Relaxed structures from a DFT study of N on O's site in ZrSiO4 (I41/amd)

They can include metastable forms and reference structures, such as a clean host or a free molecule. Learned potentials proposed many of the starting structures, and made any amorphous part.

A periodic cell (NO119Si30Zr30, charge -1), relaxed in r2SCAN:
180
Lattice="-9.9343 3.3114 -8.9818 3.3114 9.9343 8.9818 9.9343 -3.3114 -8.9818" pbc="T T T"
O -0.01 1.213 -16.048
O 1.201 3.293 -14.545
O 1.213 -0.005 -13.898
Zr 3.31 0.02 -13.489
Si -0.007 3.31 -13.47
O -3.314 2.094 -13.048
O 3.312 2.07 -13.014
O -0.009 2.092 -12.395
O -0.001 4.528 -12.396
Zr 0.002 0.001 -11.975
Si -3.313 3.312 -11.975
Si 3.312 3.283 -11.948
O 2.091 -0.003 -11.549
O 4.535 -0.006 -11.547
O 2.078 6.612 -11.537
O -4.531 3.316 -10.903
O -2.095 3.31 -10.903
O 2.091 3.288 -10.877
O 4.533 3.288 -10.877
Si 3.313 -0.001 -10.481
Zr -6.626 3.313 -10.479
Zr -0.001 3.313 -10.475
Si 3.311 6.614 -10.49
O 6.628 -1.219 -10.053
O -0.003 1.226 -10.056
O 6.627 1.218 -10.05
O -0.01 5.402 -10.048
O -3.318 1.221 -9.409
O 3.316 1.214 -9.402
O -3.302 5.403 -9.409
O 3.311 5.399 -9.403
O 3.31 7.833 -9.407
Si -0.001 0.008 -8.983
Si 6.628 -0.001 -8.979
Zr -3.315 3.315 -8.982
Zr 3.312 3.309 -8.972
Si -0.007 6.623 -8.98
O -7.843 3.311 -8.563
O -5.407 3.314 -8.562
O -1.221 3.308 -8.556
O 1.217 3.312 -8.548
O 5.407 3.313 -8.549
O 1.222 0.019 -7.918
O 5.407 -0.001 -7.909
O 7.845 0 -7.906
O -1.223 6.625 -7.905
O 1.215 6.621 -7.91
O 5.404 6.62 -7.911
Zr 3.309 -0.002 -7.487
Si -6.625 3.319 -7.483
Si -0.004 3.31 -7.48
Si 6.628 3.313 -7.481
Zr -3.326 6.625 -7.478
Zr 3.31 6.621 -7.492
O -3.317 2.093 -7.061
O 3.315 2.094 -7.057
O -3.303 4.527 -7.063
O 3.311 4.531 -7.055
O 3.311 8.712 -7.063
O 6.626 -2.093 -6.415
O -0.003 2.095 -6.406
O 6.621 2.093 -6.411
O -6.625 4.521 -6.406
O -0.004 4.531 -6.411
O 6.624 4.532 -6.41
O 0.005 8.715 -6.415
Zr 6.624 0.001 -5.989
Si -3.311 3.312 -5.988
Si 3.312 3.312 -5.984
Zr -0.002 6.622 -5.989
Zr 6.622 6.629 -5.988
Zr -6.623 6.71 -5.975
Si 3.309 9.932 -5.991
O 2.099 0.005 -5.567
O 4.533 0 -5.564
O 8.705 0.003 -5.557
O -4.513 6.605 -5.561
O -2.083 6.626 -5.556
O 2.092 6.622 -5.565
O 4.528 6.623 -5.565
O -4.526 3.309 -4.913
O -2.092 3.312 -4.916
O 2.092 3.312 -4.914
O 4.53 3.313 -4.913
O 8.7 3.306 -4.924
O -2.076 9.93 -4.925
O 2.09 9.933 -4.918
Si 3.314 0.003 -4.492
Zr -0.001 3.304 -4.489
Zr 6.624 3.314 -4.488
Si -3.305 6.621 -4.487
Si 3.31 6.623 -4.491
Zr -0.001 9.934 -4.49
O -0.002 1.219 -4.057
O 6.619 1.22 -4.065
O -0.001 5.402 -4.068
O 6.625 5.408 -4.068
O 0.002 7.84 -4.068
O 6.625 7.847 -4.074
O -6.623 7.829 -3.998
O -3.309 1.222 -3.418
O 3.31 1.224 -3.422
O -3.303 5.403 -3.411
O 3.311 5.403 -3.421
O 9.919 5.412 -3.413
O -3.311 7.839 -3.413
O 3.308 7.843 -3.421
Zr -3.314 3.313 -2.992
Zr 3.311 3.315 -2.988
Zr 9.946 3.315 -2.996
Si -0.001 6.62 -2.997
Si 6.625 6.631 -2.999
Zr -3.324 9.938 -2.996
O -1.22 3.313 -2.57
O 1.217 3.312 -2.569
O 5.405 3.313 -2.567
O 7.842 3.314 -2.572
O -5.391 9.924 -2.556
O -1.22 9.934 -2.573
O 1.217 9.937 -2.57
O 1.216 -0.012 -1.927
O -1.216 6.622 -1.921
O 1.219 6.621 -1.929
O 5.405 6.627 -1.932
O 7.84 6.631 -1.923
Si -0.002 3.309 -1.496
Si 6.626 3.313 -1.496
Zr -3.308 6.624 -1.49
Zr 3.312 6.63 -1.489
Zr 9.932 6.622 -1.497
Si -0.004 9.936 -1.499
O 3.31 2.094 -1.083
O 3.312 4.529 -1.072
O 9.927 4.531 -1.069
O -3.305 8.713 -1.067
O 3.309 8.731 -1.082
O -3.308 11.154 -1.07
O -0.009 2.086 -0.431
O -0.001 4.528 -0.425
O 6.625 4.533 -0.426
O -0.002 8.718 -0.427
O 6.624 8.716 -0.425
Si 3.311 3.307 0.002
Zr 0.016 6.622 -0.002
Zr 6.609 6.624 -0.002
Si -3.31 9.934 0
O -2.089 6.622 0.427
O 8.714 6.625 0.424
O 11.152 6.62 0.421
O 2.097 6.656 0.395
O 4.527 6.656 0.394
O 2.079 3.284 1.051
O 4.544 3.285 1.051
O -2.092 9.934 1.073
O 2.087 9.954 1.064
Zr 0.015 3.31 1.502
Si 3.312 6.611 1.502
Si 9.933 6.623 1.495
Zr 0.002 9.934 1.495
O 0.003 5.407 1.921
O 6.621 5.408 1.921
O -0.004 7.843 1.918
O 6.627 7.844 1.918
O 3.312 7.893 2.521
N 3.312 5.393 2.619
O -3.313 12.019 2.557
Si -0.006 6.626 2.994
Si 6.629 6.627 2.994
Zr 3.311 9.921 2.997
O -1.221 9.936 3.418
O 1.212 9.94 3.416
O 1.185 6.661 4.09
O 5.438 6.661 4.09
Zr 3.311 6.568 4.419
Si -0.003 9.937 4.491
O 3.31 8.712 4.894
O 6.636 8.725 5.569
Si 3.309 9.915 5.977
O 2.091 9.92 7.056
Zr 3.311 9.928 8.974
